Relaxed point defects in NbCoAl (P4122)

Each is one defect in a periodic cell, named by the atoms that it adds and removes. Nearby atoms may have rearranged, and its site needn't be the most stable one. Unless it was free, the lattice is the bulk crystal's, which may come from another functional.

One Nb vacancy (Al16Co16Nb15, net moment 26 μB), relaxed in r2SCAN:
47
Lattice="-9.8644 0 0 0 -9.8644 0 4.9322 4.9322 6.9838" pbc="T T T"
Co -9.859 -8.732 0.004
Al -7.395 -8.713 0.002
Co -4.922 -8.718 0.01
Nb -3.699 -6.135 0.834
Nb -8.628 -1.18 0.849
Nb -8.623 -6.208 0.892
Nb -3.691 -1.202 0.877
Al -6.045 -7.393 1.739
Al -1.106 -7.414 1.732
Co -6.085 -4.925 1.736
Co -1.145 -4.928 1.742
Al -6.078 -2.456 1.747
Co -6.077 0.004 1.734
Al -1.094 -2.447 1.758
Co -1.065 -0.002 1.763
Nb 1.252 -3.763 2.571
Nb -3.692 -3.698 2.611
Nb -3.686 1.226 2.608
Co 1.288 1.303 2.629
Al 2.374 -1.09 3.437
Al -7.377 -6.074 3.485
Co -4.923 -6.08 3.474
Al -2.466 -6.099 3.458
Co 0.013 -6.087 3.475
Co -4.939 -1.146 3.485
Al -2.426 -1.145 3.503
Nb -6.21 1.229 4.305
Nb -1.151 1.227 4.299
Nb -1.234 -3.781 4.379
Nb -6.152 -3.693 4.354
Co -3.753 -4.935 5.217
Co 1.149 -4.913 5.199
Al -3.788 -2.476 5.228
Al 1.102 -2.431 5.197
Co -3.784 -0.012 5.233
Co 1.07 0.024 5.2
Al -3.793 2.455 5.213
Al 1.161 2.487 5.235
Nb 3.717 -1.199 6.079
Nb -1.236 3.689 6.096
Nb 3.711 3.702 6.085
Nb -1.267 -1.237 6.152
Al 2.474 -3.763 6.949
Co -4.927 1.146 6.955
Al -2.457 1.144 6.956
Co 0.02 1.164 6.982
Al 2.482 1.172 6.979

One Co vacancy (Al16Co15Nb16, net moment 26.4 μB), relaxed in r2SCAN:
47
Lattice="-9.8644 0 0 0 -9.8644 0 4.9322 4.9322 6.9838" pbc="T T T"
Al -7.442 -8.722 0.022
Co -4.932 -8.714 0
Co -4.932 -3.778 0
Al -2.477 -3.77 0.011
Co 0 -3.779 0
Nb -3.695 -6.162 0.865
Nb -8.619 -6.087 0.901
Nb -8.646 -1.244 0.872
Nb -3.703 -1.218 0.87
Al -6.067 -7.394 1.744
Al -1.092 -7.423 1.719
Co -6.081 -4.929 1.744
Co -1.147 -4.944 1.728
Al -6.073 -2.456 1.738
Co -6.082 0.011 1.748
Co -1.085 -0.001 1.717
Al -1.148 -2.471 1.755
Nb -3.712 -3.714 2.626
Nb 1.23 -3.691 2.615
Nb -3.695 1.215 2.606
Nb 1.252 1.241 2.66
Al -7.39 -6.072 3.501
Co -4.918 -6.07 3.488
Al -2.456 -6.093 3.475
Co 0.002 -6.075 3.504
Al -2.476 -1.161 3.509
Co -4.935 -1.143 3.48
Co -0.014 -1.138 3.496
Al 2.458 -1.14 3.482
Nb -6.184 -3.691 4.324
Nb -1.237 -3.717 4.378
Nb -6.162 1.241 4.369
Nb -1.22 1.218 4.358
Co 1.15 -4.921 5.236
Al 1.135 -2.462 5.24
Co 1.149 0.003 5.24
Al -3.784 2.462 5.228
Al 1.141 2.476 5.246
Co -3.847 -4.933 5.267
Al -3.84 -2.491 5.265
Co -3.785 -0.012 5.256
Nb -1.238 -1.23 6.119
Nb 3.687 -1.155 6.082
Nb -1.23 3.714 6.114
Nb 3.713 3.688 6.112
Al 2.51 -3.79 6.962
Al -2.455 1.162 6.972

One Al vacancy (Al15Co16Nb16, net moment 28.7 μB), relaxed in r2SCAN:
47
Lattice="-9.8644 0 0 0 -9.8644 0 4.9322 4.9322 6.9838" pbc="T T T"
Co -9.79 -8.74 0.044
Al -2.466 -8.732 0
Al -7.398 -3.771 0
Al -2.466 -3.793 0
Co 0 -3.791 0.002
Nb -3.724 -6.162 0.877
Nb -8.664 -6.113 0.9
Nb -8.623 -1.196 0.866
Nb -3.713 -1.228 0.879
Co -6.165 0.003 1.648
Al -6.174 -7.44 1.655
Al -1.158 -7.398 1.746
Co -6.079 -4.949 1.737
Al -1.138 -2.457 1.741
Co -1.154 -4.929 1.75
Al -6.059 -2.47 1.757
Co -1.144 0.005 1.753
Nb -3.701 -3.708 2.634
Nb 1.229 -3.697 2.621
Nb -3.751 1.215 2.603
Nb 1.208 1.232 2.626
Al -7.39 -6.082 3.491
Co -4.943 -6.102 3.46
Al -2.482 -6.066 3.495
Co -0.005 -6.069 3.491
Co -4.921 -1.17 3.524
Al -7.383 -1.134 3.489
Al -2.475 -1.149 3.493
Co 0.005 -1.137 3.493
Nb -6.163 1.224 4.35
Nb -6.113 -3.718 4.381
Nb -1.208 -3.7 4.358
Nb -1.229 1.236 4.362
Co 1.144 -4.927 5.231
Al 1.158 -2.466 5.238
Co -3.785 -0.017 5.247
Co 1.154 0.003 5.234
Al -3.805 2.462 5.227
Al 1.138 2.475 5.242
Co -3.699 -4.93 5.335
Al -3.691 -2.508 5.329
Nb -1.201 -1.181 6.084
Nb 3.724 -1.23 6.106
Nb -1.242 3.736 6.118
Nb 3.713 3.704 6.105
Co -0.075 -3.808 6.939
Co 0 1.142 6.981
